Relaxed structures: TeO2 on PtO2

In the stack, the two sheets are strained by up to about 3% to share a cell.

The stack (O88Pt20Te24), relaxed in r2SCAN+rVV10:
132
Lattice="11.5157 0 0 -4.0977 14.8552 0 0 0 22.5512" pbc="T T F"
O 6.661 0.252 7.026
O 3.595 0.994 7.022
O 0.505 1.736 6.999
O 8.921 2.484 7.015
O 5.853 3.223 7.035
O 2.771 3.968 7.017
O -0.312 4.715 7.004
O 8.108 5.447 7.023
O 5.032 6.197 7.033
O 1.959 6.937 7.018
O -1.144 7.68 7.009
O 7.303 8.419 7.021
O 4.21 9.159 7.023
O 1.13 9.915 7.018
O -1.949 10.646 7.017
O 6.474 11.394 7.012
O 3.397 12.136 7.026
O 0.309 12.876 7.022
O -2.771 13.622 7.01
O 5.653 14.361 7.012
Pt 0.001 0 7.939
Pt 8.431 0.743 7.949
Pt 2.264 2.228 7.944
Pt -0.819 2.971 7.931
Pt 1.445 5.201 7.949
Pt -1.639 5.942 7.944
Pt 0.624 8.17 7.939
Pt 5.977 9.654 7.948
Pt -3.274 11.884 7.942
Pt 5.345 1.484 7.969
Pt 7.611 3.716 7.969
Pt 4.528 4.457 7.964
Pt 6.796 6.686 7.963
Pt 3.709 7.428 7.969
Pt -2.456 8.912 7.957
Pt 2.891 10.398 7.958
Pt -0.195 11.139 7.959
Pt 5.158 12.626 7.958
Pt 2.069 13.369 7.959
Pt -1.013 14.11 7.953
O 1.758 0.491 8.884
O 10.192 1.236 8.86
O 7.114 1.973 8.901
O 4.015 2.719 8.898
O 0.939 3.46 8.858
O 9.385 4.203 8.887
O 6.286 4.957 8.9
O 3.205 5.685 8.9
O 0.116 6.436 8.876
O 8.565 7.174 8.887
O 5.476 7.923 8.902
O 2.37 8.661 8.883
O -0.69 9.394 8.886
O 7.735 10.152 8.886
O 4.661 10.881 8.881
O 1.568 11.631 8.898
O -1.522 12.375 8.883
O 6.93 13.119 8.878
O 3.832 13.862 8.893
O 0.743 14.597 8.889
O 5.371 0.993 11.538
O 7.83 5.934 11.528
O -1.212 10.891 11.544
O 5.762 13.374 11.549
O 10.593 1.259 11.633
O 0.848 3.447 11.61
O 6.075 3.727 11.578
O 1.554 6.21 11.586
O 3.342 8.395 11.567
O 8.541 8.696 11.568
O 3.976 11.169 11.633
O -0.503 13.643 11.584
Te 3.563 0.726 12.129
Te 6.921 2.096 12.099
Te 2.395 4.572 12.104
Te 6.026 5.666 12.123
Te 9.376 7.056 12.075
Te 1.521 8.146 12.131
Te 4.864 9.541 12.101
Te 8.497 10.631 12.134
Te 0.335 12.002 12.097
Te 7.327 14.468 12.104
Te 10.548 3.198 12.166
Te 3.959 13.108 12.151
O 8.117 0.12 13.212
O 1.375 0.695 13.234
O 3.598 2.595 13.195
O 8.373 3.191 13.242
O -0.922 5.062 13.21
O 3.848 5.657 13.236
O 6.068 7.543 13.184
O -0.674 8.133 13.219
O 1.552 10.016 13.197
O 6.316 10.624 13.241
O -2.972 12.495 13.2
O 1.795 13.089 13.24
O 4.021 0.233 13.906
O 6.245 2.114 13.88
O -0.514 2.703 13.946
O 1.728 4.593 13.89
O 6.488 5.18 13.901
O 8.714 7.06 13.86
O 1.966 7.655 13.913
O 4.203 9.532 13.889
O -2.558 10.13 13.907
O -0.331 12.014 13.879
O 4.435 12.617 13.928
O 6.669 14.472 13.89
Te 0.708 0.709 15.018
Te 4.057 2.099 14.974
Te 7.699 3.195 15.024
Te -0.468 4.574 14.992
Te 3.178 5.67 15.02
Te 6.528 7.049 14.963
Te -1.345 8.144 15.003
Te 2.005 9.523 14.975
Te 5.649 10.62 15.026
Te -2.515 11.997 14.979
Te 1.127 13.096 15.022
Te 4.478 14.475 14.987
O 8.533 1.558 15.539
O 4.017 4.031 15.53
O -0.508 6.512 15.527
O 6.491 8.982 15.528
O 1.964 11.458 15.531
O -2.546 13.928 15.532
O 2.254 1.824 15.567
O 9.243 4.31 15.581
O 4.73 6.78 15.566
O 0.201 9.252 15.565
O 7.198 11.732 15.575
O 2.672 14.206 15.577
